Relaxed point defects in Nb2O5 (C2/m)

Each is one defect in a periodic cell, named by the atoms that it adds and removes. Nearby atoms may have rearranged, and its site needn't be the most stable one. Unless it was free, the lattice is the bulk crystal's, which may come from another functional.

One interstitial H atom (HNb40O100, charge +1), relaxed in r2SCAN:
141
Lattice="-12.8957 0 -0.0153 -6.3405 9.5598 -7.9721 -6.3405 -9.5598 -7.9721" pbc="T T T"
Nb -23.732 0.023 -15.934
O -12.686 0.081 -15.789
O -21.216 -1.787 -14.006
H -22.605 -0.797 -13.95
O -23.408 -0.211 -13.953
O -14.687 -0.012 -14.047
O -21.038 1.84 -14.042
O -17.148 -1.891 -13.866
O -17.227 1.875 -13.867
Nb -14.589 0.001 -12.253
Nb -14.592 -3.832 -12.241
Nb -21.016 -1.923 -12.183
Nb -21.04 1.898 -12.239
Nb -14.595 3.823 -12.241
O -19.137 -1.956 -12.064
O -12.678 0.013 -12.13
O -21.537 -3.824 -12.011
O -12.711 -3.843 -11.951
O -19.158 1.899 -11.953
O -15.088 1.909 -11.975
O -10.338 1.895 -11.993
O -21.549 3.812 -12.025
O -16.778 3.818 -11.979
O -16.768 -3.83 -11.942
O -15.086 -1.913 -11.95
O -10.323 -1.912 -11.853
O -21.544 -0.007 -11.899
O -16.762 -0.002 -11.908
O -12.715 3.821 -11.934
Nb -10.825 -3.829 -11.676
Nb -17.247 -1.916 -11.685
Nb -10.83 -0.001 -11.68
Nb -17.27 1.909 -11.682
Nb -10.827 3.811 -11.681
O -8.238 -5.719 -10.051
O -14.665 -3.856 -10.057
O -14.554 0.007 -10.073
O -14.687 3.856 -10.055
O -8.222 5.705 -10.051
O -8.143 -1.942 -10.039
O -8.22 1.954 -10.042
O -17.253 -5.76 -9.885
O -10.819 -3.865 -9.875
O -17.333 -1.918 -9.89
O -10.933 0.045 -9.886
O -17.266 1.941 -9.882
O -10.802 3.79 -9.881
O -17.264 5.697 -9.891
Nb -8.217 -5.722 -8.251
Nb -14.661 -3.826 -8.258
Nb -14.652 0.009 -8.274
Nb -14.66 3.839 -8.256
Nb -8.211 5.73 -8.251
Nb -14.654 -7.64 -8.247
Nb -8.192 -1.908 -8.225
Nb -8.203 1.921 -8.242
Nb -14.655 7.654 -8.245
O -16.854 7.663 -8.058
O -12.771 -7.625 -7.983
O -8.723 -7.637 -7.998
O -19.225 -5.719 -8.011
O -15.171 -5.735 -7.959
O -16.842 -3.811 -7.968
O -12.776 -3.811 -7.981
O -8.71 -3.812 -7.973
O -15.158 -1.905 -8.034
O -10.389 -1.899 -7.996
O -16.816 0.008 -7.996
O -8.718 0.001 -8.038
O -19.213 1.913 -7.982
O -15.15 1.918 -8.016
O -12.773 3.837 -7.996
O -8.711 3.824 -7.957
O -19.22 5.739 -7.998
O -10.395 5.734 -7.953
O -15.157 5.751 -7.951
O -8.709 7.647 -8.02
O -16.86 -7.654 -7.926
O -10.393 -5.725 -7.918
O -6.319 -1.88 -7.919
O -12.775 0.004 -7.91
O -10.387 1.906 -7.942
O -16.837 3.834 -7.922
O -12.788 7.648 -7.864
Nb -10.889 -7.634 -7.693
Nb -17.346 -5.712 -7.703
Nb -10.893 -3.809 -7.698
Nb -17.321 -1.895 -7.695
Nb -10.888 0.002 -7.731
Nb -17.328 1.918 -7.701
Nb -10.892 3.823 -7.695
Nb -17.338 5.751 -7.706
Nb -10.89 7.641 -7.688
O -8.241 -5.746 -6.069
O -14.715 -3.793 -6.075
O -8.291 -1.884 -6.061
O -14.746 -0.01 -6.078
O -8.262 1.871 -6.059
O -14.697 3.8 -6.074
O -8.253 5.762 -6.069
O -17.357 -5.716 -5.906
O -10.89 -3.777 -5.897
O -17.295 -1.89 -5.897
O -10.844 -0.023 -5.903
O -17.319 1.874 -5.901
O -10.901 3.818 -5.895
O -17.338 5.817 -5.906
Nb -14.71 -3.831 -4.275
Nb -8.257 -1.914 -4.256
Nb -14.737 -0.01 -4.285
Nb -8.252 1.901 -4.257
Nb -14.699 3.814 -4.275
O -12.823 -0.02 -4.055
O -12.826 -3.829 -3.99
O -8.766 -3.823 -4.026
O -3.994 -3.832 -3.957
O -15.213 -1.918 -3.985
O -6.369 -1.913 -4.022
O -8.762 -0.007 -3.971
O -15.202 1.904 -4.002
O -10.445 1.896 -3.983
O -6.37 1.899 -3.98
O -12.817 3.819 -3.978
O -8.76 3.815 -4.038
O -3.985 3.824 -4.003
O -10.44 -1.906 -3.933
O -3.979 -0.005 -3.918
Nb -10.958 -0.006 -3.838
Nb -10.939 -3.84 -3.717
Nb -4.494 -1.926 -3.695
Nb -4.485 1.918 -3.703
Nb -10.931 3.821 -3.714
O -8.252 -1.952 -2.071
O -1.768 0.005 -2.062
O -8.332 1.955 -2.078
O -4.543 -1.928 -1.893
O -11.024 0.024 -1.947
O -4.482 1.946 -1.904
Nb -1.92 0.007 -0.272
O -8.822 0.008 -0.115
O -4.046 0.002 -0.026

One interstitial H atom (HNb40O100, charge -1), loosely relaxed in r2SCAN:
141
Lattice="-12.8957 0 -0.0153 -6.3405 9.5598 -7.9721 -6.3405 -9.5598 -7.9721" pbc="T T T"
Nb -23.959 -0.035 -15.735
O -21.055 -1.895 -14.043
O -14.508 0.059 -14.037
O -21.081 1.945 -14.045
O -17.243 -1.866 -13.871
O -23.866 0.053 -13.929
O -17.232 1.903 -13.881
Nb -14.622 -3.795 -12.238
Nb -21.07 -1.886 -12.247
Nb -14.617 0.034 -12.229
Nb -21.075 1.943 -12.246
Nb -14.627 3.857 -12.237
O -21.571 -3.796 -11.994
O -16.797 -3.793 -11.968
O -19.184 -1.877 -11.96
O -15.115 -1.879 -12.002
O -10.357 -1.882 -11.97
O -21.582 0.027 -12.022
O -16.789 0.028 -11.954
O -19.187 1.939 -11.979
O -15.122 1.942 -11.986
O -16.806 3.849 -11.961
O -21.569 3.851 -11.984
O -12.742 3.852 -11.96
O -12.741 -3.791 -11.949
O -12.752 0.034 -11.886
O -10.353 1.938 -11.948
Nb -10.852 -3.794 -11.693
Nb -17.296 -1.882 -11.702
Nb -10.855 0.027 -11.706
Nb -17.301 1.94 -11.704
Nb -10.856 3.851 -11.69
O -8.233 -5.711 -10.059
O -14.692 -3.799 -10.057
O -8.238 -1.886 -10.051
O -8.229 1.919 -10.051
O -14.685 3.838 -10.06
O -8.225 5.756 -10.054
O -14.701 0.018 -10.05
O -17.297 -5.684 -9.896
O -10.845 -3.799 -9.891
O -17.289 -1.893 -9.898
O -10.827 0.014 -9.904
O -17.301 1.932 -9.901
O -10.853 3.842 -9.889
O -17.31 5.745 -9.897
Nb -8.225 -5.76 -8.251
Nb -14.684 -3.834 -8.254
Nb -14.68 3.848 -8.257
Nb -14.697 7.692 -8.251
Nb -14.707 -7.693 -8.243
Nb -8.236 -1.915 -8.247
Nb -14.682 0.01 -8.248
Nb -8.234 1.93 -8.247
Nb -8.209 5.759 -8.246
O -15.305 -9.554 -7.984
O -10.275 -9.554 -7.976
H -6.344 -8.467 -7.973
O -12.794 -7.782 -7.976
O -16.896 -7.629 -7.984
O -8.686 -7.628 -7.978
O -15.167 -5.746 -8.005
O -10.418 -5.746 -7.955
O -6.344 -5.665 -7.973
O -16.842 -3.815 -7.96
O -12.793 -3.834 -7.981
O -8.744 -3.815 -7.997
O -15.171 -1.903 -7.994
O -10.413 -1.904 -7.964
O -6.345 -1.921 -7.972
O -16.859 0.011 -7.969
O -12.792 0.007 -7.98
O -8.726 0.011 -7.99
O -15.174 1.923 -7.994
O -10.41 1.923 -7.966
O -6.344 1.921 -7.97
O -16.832 3.834 -7.961
O -12.792 3.824 -7.979
O -8.753 3.834 -7.998
O -6.344 5.503 -7.977
O -15.164 5.754 -8.004
O -10.422 5.755 -7.953
O -16.821 7.625 -7.971
O -8.761 7.625 -7.986
O -12.792 7.743 -7.979
O -6.344 8.452 -7.97
Nb -10.881 -7.693 -7.716
Nb -17.357 -5.761 -7.707
Nb -10.901 -3.835 -7.705
Nb -17.349 -1.915 -7.712
Nb -10.901 0.01 -7.711
Nb -17.35 1.93 -7.711
Nb -10.904 3.849 -7.701
Nb -17.373 5.759 -7.713
Nb -10.886 7.693 -7.708
O -8.286 -5.685 -6.063
O -14.74 -3.8 -6.068
O -8.294 -1.893 -6.06
O -14.757 0.015 -6.055
O -8.288 1.932 -6.059
O -14.732 3.84 -6.069
O -8.273 5.743 -6.063
O -17.352 -5.716 -5.9
O -10.896 -3.801 -5.902
O -17.347 -1.884 -5.908
O -10.884 0.018 -5.909
O -17.352 1.918 -5.907
O -10.898 3.837 -5.898
O -17.368 5.754 -5.906
Nb -14.734 -3.794 -4.266
Nb -8.288 -1.882 -4.257
Nb -14.73 0.027 -4.253
Nb -8.285 1.94 -4.256
Nb -14.73 3.851 -4.267
O -12.832 0.033 -4.072
O -12.846 -3.792 -4.008
O -8.787 -3.793 -3.992
O -4.016 -3.796 -3.968
O -15.228 -1.881 -3.99
O -10.469 -1.88 -3.96
O -6.401 -1.877 -3.998
O -8.796 0.027 -4.005
O -15.232 1.938 -4.008
O -10.464 1.942 -3.97
O -6.399 1.939 -3.987
O -8.779 3.85 -3.996
O -12.843 3.853 -3.998
O -4.017 3.851 -3.974
O -4.003 0.026 -3.936
Nb -10.963 -3.796 -3.722
Nb -4.515 -1.886 -3.712
Nb -10.968 0.033 -3.729
Nb -4.511 1.942 -3.713
Nb -10.958 3.858 -3.721
O -8.341 -1.868 -2.087
O -8.347 1.902 -2.078
O -1.716 0.05 -2.03
O -4.529 -1.895 -1.915
O -11.075 0.054 -1.922
O -4.513 1.944 -1.913
Nb -1.626 -0.034 -0.223

One interstitial H atom (HNb40O100, atomic moments summing to 0.7 μB), relaxed in r2SCAN:
141
Lattice="-12.8957 0 -0.0153 -6.3405 9.5598 -7.9721 -6.3405 -9.5598 -7.9721" pbc="T T T"
O -16.671 0.004 -15.94
Nb -23.759 0.026 -15.705
O -21.073 -1.921 -14.05
O -14.527 -0.056 -14.045
O -21.054 1.909 -14.047
O -17.237 -1.904 -13.877
O -23.78 -0.054 -13.905
O -17.241 1.891 -13.873
Nb -14.621 -3.841 -12.24
Nb -21.069 -1.924 -12.248
Nb -14.607 -0.019 -12.237
Nb -21.063 1.903 -12.247
Nb -14.619 3.813 -12.245
O -21.57 -3.832 -11.994
O -16.797 -3.833 -11.952
O -12.735 -3.837 -11.961
O -19.182 -1.914 -11.974
O -15.116 -1.928 -11.984
O -21.576 -0.009 -12.011
O -16.783 -0.012 -11.958
O -19.178 1.896 -11.962
O -15.107 1.894 -12.005
O -10.358 1.899 -11.966
O -21.566 3.812 -11.987
O -16.793 3.808 -11.959
O -12.735 3.845 -11.958
O -10.349 -1.923 -11.936
O -12.738 -0.004 -11.903
Nb -10.85 -3.834 -11.682
Nb -17.295 -1.923 -11.694
Nb -10.846 -0.009 -11.682
Nb -17.292 1.897 -11.695
Nb -10.848 3.813 -11.684
O -8.228 -5.736 -10.054
O -14.678 -3.826 -10.061
O -8.227 -1.908 -10.053
O -14.692 -0.005 -10.059
O -8.233 1.897 -10.052
O -14.682 3.803 -10.06
O -8.227 5.728 -10.052
O -17.301 -5.747 -9.886
O -10.846 -3.832 -9.881
O -17.294 -1.914 -9.893
O -10.822 0.002 -9.883
O -17.285 1.905 -9.893
O -10.843 3.804 -9.882
O -17.294 5.712 -9.89
Nb -14.679 -7.651 -8.254
Nb -8.222 -5.73 -8.252
Nb -14.673 -3.823 -8.26
Nb -8.227 -1.909 -8.251
Nb -14.675 0.001 -8.259
Nb -14.675 3.827 -8.259
Nb -8.228 5.747 -8.25
Nb -14.684 7.665 -8.251
Nb -8.228 1.917 -8.249
O -6.341 -8.81 -7.973
O -12.789 -7.682 -7.979
O -16.819 -7.63 -7.954
O -8.759 -7.63 -8.005
O -15.164 -5.735 -8.006
O -10.413 -5.735 -7.953
O -6.341 -5.649 -7.971
O -16.843 -3.82 -7.965
O -12.789 -3.81 -7.979
O -8.735 -3.82 -7.993
O -15.172 -1.909 -7.997
O -10.405 -1.909 -7.961
O -6.341 -1.906 -7.972
O -16.854 0 -7.97
O -12.789 0.004 -7.979
O -8.723 0.001 -7.988
O -15.173 1.912 -8
O -10.404 1.912 -7.958
O -6.341 1.928 -7.971
O -16.849 3.825 -7.961
O -12.788 3.835 -7.979
O -8.728 3.825 -7.997
O -15.168 5.743 -8.003
O -10.409 5.743 -7.956
O -6.34 5.76 -7.971
O -16.865 7.649 -7.975
O -8.712 7.649 -7.983
O -12.789 7.728 -7.979
H -6.339 8.425 -7.967
Nb -10.899 -7.65 -7.704
Nb -17.356 -5.73 -7.706
Nb -10.904 -3.823 -7.698
Nb -17.35 -1.91 -7.708
Nb -10.902 0.001 -7.699
Nb -17.349 1.917 -7.709
Nb -10.901 3.828 -7.699
Nb -17.348 5.747 -7.708
Nb -10.893 7.665 -7.707
O -8.277 -5.748 -6.072
O -14.732 -3.833 -6.077
O -8.282 -1.914 -6.065
O -14.755 0.002 -6.075
O -8.292 1.905 -6.065
O -14.734 3.804 -6.076
O -8.283 5.711 -6.069
O -17.349 -5.737 -5.904
O -10.899 -3.826 -5.897
O -17.351 -1.909 -5.906
O -10.886 -0.005 -5.899
O -17.344 1.897 -5.906
O -10.895 3.804 -5.898
O -17.35 5.728 -5.906
Nb -14.727 -3.834 -4.276
Nb -8.282 -1.922 -4.264
Nb -14.731 -0.009 -4.276
Nb -8.286 1.897 -4.263
Nb -14.729 3.813 -4.274
O -12.839 -0.005 -4.054
O -12.842 -3.836 -3.998
O -8.78 -3.833 -4.007
O -4.007 -3.833 -3.964
O -15.229 -1.923 -4.023
O -10.461 -1.928 -3.974
O -6.396 -1.914 -3.984
O -8.794 -0.012 -4
O -15.219 1.899 -3.992
O -10.47 1.894 -3.953
O -6.399 1.896 -3.996
O -12.842 3.844 -4.001
O -8.784 3.808 -3.999
O -4.011 3.812 -3.971
O -4.001 -0.009 -3.948
Nb -10.956 -3.841 -3.718
Nb -4.508 -1.924 -3.711
Nb -10.97 -0.019 -3.721
Nb -4.514 1.903 -3.711
Nb -10.958 3.813 -3.713
O -8.34 -1.904 -2.081
O -1.799 -0.053 -2.053
O -8.337 1.891 -2.085
O -4.504 -1.921 -1.908
O -11.05 -0.057 -1.913
O -4.524 1.908 -1.911
Nb -1.819 0.027 -0.253
O -8.906 0.004 -0.018

Zr in place of one Nb atom (Nb17O45Zr, charge +3), loosely relaxed in r2SCAN:
63
Lattice="-6.5015 -5.7359 3.9745 6.5015 -5.7359 -3.9745 6.3405 -5.7359 7.9721" pbc="T T T"
O 6.368 -5.654 -3.727
O 4.334 -5.83 -2.072
Nb 4.567 -9.371 -0.283
Nb 4.633 -5.716 -0.331
O 4.037 -3.849 -0.091
O 2.417 -9.494 0.004
O 2.394 -5.716 0.022
O 6.398 -9.464 0.1
O 4.136 -7.582 0.113
Nb 1.819 -7.6 0.276
Nb 1.868 -3.826 0.301
O 3.647 -11.184 1.58
O 4.211 -9.904 1.871
O 4.607 -5.677 1.88
O -1.999 -3.939 1.915
O -2.04 -7.381 1.989
O 8.343 -9.491 2.078
O 1.949 -7.652 2.066
O 1.767 -3.879 2.083
O 0.063 -11.463 3.583
Nb 4.508 -13.447 3.736
Nb 10.895 -11.46 3.706
Nb -1.935 -7.746 3.745
Nb 4.474 -5.758 3.67
O 6.354 -9.59 3.832
O 4.018 -7.727 3.844
O 2.297 -13.387 3.878
O 3.917 -11.51 3.96
O 8.734 -11.461 3.978
O 2.286 -9.64 3.955
Nb 4.515 -9.599 4.036
O 10.395 -9.536 4.047
O -0.056 -7.772 3.956
O 2.329 -5.768 4.009
Zr -4.726 -5.692 3.978
O 3.967 -3.848 3.982
O 6.368 -13.379 4.094
O -2.361 -5.688 4.143
O 6.338 -5.722 4.06
Nb 1.806 -7.695 4.244
O -4.067 -7.626 4.19
Nb 1.817 -11.524 4.333
Nb 8.26 -9.553 4.281
Nb 1.813 -3.853 4.273
O 4.348 -13.324 5.921
O 4.419 -9.645 5.9
O -1.908 -7.688 5.913
O 4.442 -5.785 5.892
O 1.904 -7.708 6.039
O 8.42 -13.389 6.072
O 1.612 -11.535 6.088
O 8.122 -9.47 6.066
Nb 4.403 -13.367 7.713
Nb 4.448 -9.553 7.83
O 3.87 -11.443 7.898
O 3.941 -7.682 7.938
O 2.241 -13.362 7.997
O 6.286 -13.385 8.001
O 2.231 -9.574 7.991
O 6.296 -9.525 7.983
Nb 1.709 -11.461 8.183
Nb 1.742 -7.643 8.259
O 1.746 -11.506 10.036

Zr in place of one Nb atom (Nb17O45Zr, atomic moments summing to 0.8 μB), loosely relaxed in r2SCAN:
63
Lattice="-6.5015 -5.7359 3.9745 6.5015 -5.7359 -3.9745 6.3405 -5.7359 7.9721" pbc="T T T"
O 4.523 -5.804 -2.082
Nb 4.583 -9.519 -0.272
Nb 4.6 -5.699 -0.297
O 6.468 -9.441 0.013
O 0.023 -7.558 0.029
O 4.11 -7.626 -0.001
O 2.435 -5.727 0.024
O 4.077 -3.821 -0.005
O 0.018 -3.741 0.011
O -0.068 -11.215 0.076
O 2.448 -9.506 0.059
Nb 1.91 -7.614 0.304
Nb 1.91 -3.81 0.308
O 4.521 -9.65 1.917
O -1.938 -7.689 1.91
O 4.587 -5.793 1.899
O -1.946 -3.898 1.906
O 8.333 -9.644 2.103
O 1.944 -7.667 2.101
O 1.913 -3.897 2.103
O 1.647 -11.79 2.168
Nb 4.53 -13.373 3.717
Nb 10.951 -11.43 3.707
Nb 4.53 -9.527 3.709
Nb -1.922 -7.624 3.706
Nb 4.528 -5.71 3.697
O 3.968 -11.473 3.933
O -0.003 -11.261 3.878
O 6.415 -13.306 4.003
O 8.782 -11.461 4.031
O 2.36 -9.561 4.014
O 6.404 -9.456 4.005
O 10.426 -9.53 3.96
O -4.059 -7.679 4.042
O -0.032 -7.597 4
O 4.028 -7.646 3.96
O -2.411 -5.731 3.957
O 2.361 -5.735 4.02
O 4.016 -3.82 3.972
O 2.383 -13.39 4.073
Zr -4.625 -5.706 4.086
Nb 1.859 -11.446 4.293
Nb 8.291 -9.525 4.292
Nb 1.842 -7.623 4.28
Nb 1.841 -3.806 4.285
O 4.491 -13.403 5.903
O 4.454 -9.66 5.895
O -1.978 -7.686 5.899
O 4.49 -5.806 5.884
O 8.326 -13.43 6.084
O 1.718 -11.575 6.083
O 8.296 -9.596 6.085
O 1.886 -7.695 6.075
Nb 4.481 -13.353 7.7
Nb 4.483 -9.527 7.693
O 3.939 -11.465 7.945
O 3.966 -7.648 7.94
O 2.297 -13.369 7.981
O -0.104 -11.314 7.969
O 2.301 -9.558 7.999
Nb 1.78 -11.442 8.203
Nb 1.794 -7.619 8.265
O 1.678 -11.597 10.012

Zr in place of one Nb atom (Nb17O45Zr, charge +2, atomic moments summing to 0.8 μB), loosely relaxed in r2SCAN:
63
Lattice="-6.5015 -5.7359 3.9745 6.5015 -5.7359 -3.9745 6.3405 -5.7359 7.9721" pbc="T T T"
O 6.411 -5.688 -3.744
O 4.362 -5.824 -2.052
Nb 4.549 -9.56 -0.264
Nb 4.616 -5.762 -0.295
O 2.405 -9.505 -0.122
O 4.066 -3.855 0.015
O 4.135 -7.673 0.143
O 2.441 -5.756 0.07
O 6.353 -9.588 0.297
Nb 1.871 -7.65 0.269
Nb 1.923 -3.859 0.297
O -2.016 -7.682 1.898
O 4.676 -5.726 1.896
O -1.838 -3.754 1.911
O 2.718 -10.916 2.035
O 3.743 -10.073 2.03
O 8.42 -9.498 2.048
O 1.906 -7.767 2.067
O 1.648 -3.867 2.073
O 0.058 -11.427 3.62
Nb 4.519 -13.382 3.714
Nb 10.936 -11.471 3.715
O 6.359 -9.588 3.727
Nb -1.942 -7.663 3.693
Nb 4.486 -5.716 3.68
O 2.286 -13.354 3.84
O 4.02 -7.694 3.806
O -2.389 -5.73 3.831
Zr -4.658 -5.741 3.949
O 3.958 -3.813 3.888
O 8.754 -11.464 3.972
O 10.404 -9.568 4.009
O -0.064 -7.691 3.991
O 2.344 -5.728 3.955
Nb 4.537 -9.55 4.119
O -4.085 -7.684 4.116
O 4.025 -11.482 4.16
O 2.32 -9.568 4.18
Nb 8.277 -9.566 4.247
Nb 1.798 -3.812 4.247
Nb 1.836 -11.478 4.28
Nb 1.801 -7.639 4.252
O 4.336 -13.458 5.898
O 4.512 -9.464 5.941
O -2.022 -7.5 5.9
O 4.488 -5.801 5.89
O 8.379 -13.336 6.046
O 8.122 -9.532 6.035
O 1.904 -7.583 6.044
O 1.67 -11.579 6.051
Nb 4.45 -13.392 7.687
O 6.33 -13.36 7.933
O 3.944 -11.452 7.895
Nb 4.503 -9.558 7.884
O 6.345 -9.626 7.92
O 3.953 -7.674 7.946
O 2.257 -13.375 7.975
O -0.135 -11.397 8.024
O 2.284 -9.578 7.966
O -0.114 -7.717 7.988
Nb 1.729 -11.472 8.136
Nb 1.769 -7.652 8.233
O 1.787 -11.513 9.981

Zr in place of one Nb atom (Nb39O100Zr, charge -1), loosely relaxed in r2SCAN:
140
Lattice="-12.8957 0 -0.0153 -6.3405 9.5598 -7.9721 -6.3405 -9.5598 -7.9721" pbc="T T T"
O -16.799 -0.007 -15.924
Zr -23.692 -0.009 -15.69
O -21.066 -1.921 -14.052
O -21.073 1.901 -14.055
O -14.653 -0.017 -14.048
O -17.252 -1.929 -13.87
O -17.257 1.913 -13.87
O -23.751 -0.074 -13.779
Nb -21.082 -1.916 -12.252
Nb -21.076 1.904 -12.255
Nb -14.621 -3.824 -12.245
Nb -14.64 0 -12.249
Nb -14.625 3.814 -12.245
O -21.563 -3.839 -11.999
O -16.8 -3.831 -11.959
O -12.735 -3.816 -11.968
O -19.19 -1.921 -11.964
O -15.12 -1.917 -11.988
O -21.554 -0.005 -11.983
O -16.824 -0.006 -11.957
O -19.191 1.926 -11.974
O -15.146 1.911 -11.991
O -21.569 3.823 -12.003
O -16.804 3.82 -11.954
O -12.74 3.82 -11.967
O -10.336 -1.934 -11.905
O -12.783 0.103 -11.899
O -10.34 1.919 -11.928
Nb -10.873 0.007 -11.755
Nb -10.847 -3.826 -11.685
Nb -17.307 -1.92 -11.695
Nb -17.308 1.909 -11.694
Nb -10.853 3.823 -11.69
O -8.225 -5.75 -10.059
O -14.675 -3.82 -10.07
O -8.215 -1.938 -10.056
O -14.737 -0.018 -10.062
O -8.217 1.923 -10.06
O -14.672 3.803 -10.07
O -8.228 5.731 -10.058
O -17.296 -5.727 -9.897
O -10.854 -3.855 -9.882
O -17.295 -1.922 -9.893
O -10.841 -0.032 -9.905
O -17.306 1.905 -9.892
O -10.847 3.837 -9.888
O -17.298 5.714 -9.9
Nb -14.687 -7.645 -8.271
Nb -8.226 -5.753 -8.256
Nb -14.669 -3.821 -8.267
Nb -8.228 -1.924 -8.258
Nb -14.686 -0.008 -8.264
Nb -8.227 1.907 -8.26
Nb -14.666 3.808 -8.267
Nb -8.223 5.738 -8.255
Nb -14.686 7.635 -8.27
O -6.423 -9.487 -8.023
O -16.814 -7.601 -7.967
O -12.798 -7.597 -7.982
O -8.758 -7.649 -8
O -19.238 -5.741 -7.992
O -15.154 -5.719 -8.002
O -10.406 -5.74 -7.963
O -16.845 -3.823 -7.979
O -12.785 -3.803 -7.984
O -8.723 -3.838 -7.997
O -15.179 -1.916 -7.996
O -10.393 -1.927 -7.964
O -6.341 -1.924 -7.974
O -16.868 -0.007 -7.969
O -12.802 0 -8.002
O -8.714 -0.008 -8.012
O -15.18 1.899 -8.002
O -10.399 1.907 -7.993
O -6.343 1.911 -7.971
O -16.841 3.808 -7.981
O -12.781 3.796 -7.986
O -8.721 3.821 -7.996
O -19.235 5.735 -7.993
O -15.151 5.703 -8
O -10.404 5.724 -7.962
O -16.812 7.581 -7.985
O -12.793 7.598 -7.986
O -8.738 7.638 -7.999
Nb -10.907 -0.008 -7.764
Nb -10.919 -7.651 -7.7
Nb -17.347 -5.738 -7.71
Nb -10.901 -3.833 -7.708
Nb -17.353 -1.921 -7.711
Nb -17.353 1.908 -7.712
Nb -10.896 3.815 -7.71
Nb -17.343 5.724 -7.71
Nb -10.913 7.638 -7.701
O -8.283 -5.748 -6.075
O -14.73 -3.821 -6.083
O -8.274 -1.924 -6.078
O -14.76 -0.007 -6.085
O -8.292 1.91 -6.079
O -14.722 3.803 -6.084
O -8.283 5.728 -6.075
O -10.893 0.002 -5.952
O -17.352 -5.719 -5.906
O -10.904 -3.845 -5.905
O -17.353 -1.927 -5.909
O -17.354 1.914 -5.911
O -10.895 3.809 -5.907
O -17.348 5.708 -5.907
Nb -14.733 -3.829 -4.282
Nb -8.283 -1.921 -4.277
Nb -14.737 -0.006 -4.281
Nb -8.285 1.908 -4.277
Nb -14.728 3.814 -4.283
O -12.847 -3.821 -4.003
O -8.782 -3.834 -4.017
O -4.011 -3.826 -3.97
O -15.236 -1.918 -4.027
O -10.459 -1.923 -4.008
O -6.399 -1.922 -3.994
O -12.85 -0.002 -4.035
O -8.776 -0.008 -4.024
O -4.031 -0.005 -3.987
O -15.235 1.905 -4.024
O -10.459 1.906 -3.985
O -6.4 1.914 -4.005
O -12.841 3.812 -4.004
O -8.78 3.821 -4.016
O -4.005 3.815 -3.971
Nb -10.961 -0.009 -3.762
Nb -10.961 -3.832 -3.728
Nb -4.512 -1.915 -3.713
Nb -4.513 1.908 -3.715
Nb -10.957 3.818 -3.725
O -8.338 -1.934 -2.101
O -1.949 -0.013 -2.114
O -8.338 1.916 -2.102
O -10.964 -0.026 -1.967
O -4.511 -1.918 -1.913
O -4.525 1.904 -1.915
Nb -1.903 -0.002 -0.303
O -8.779 -0.009 -0.049
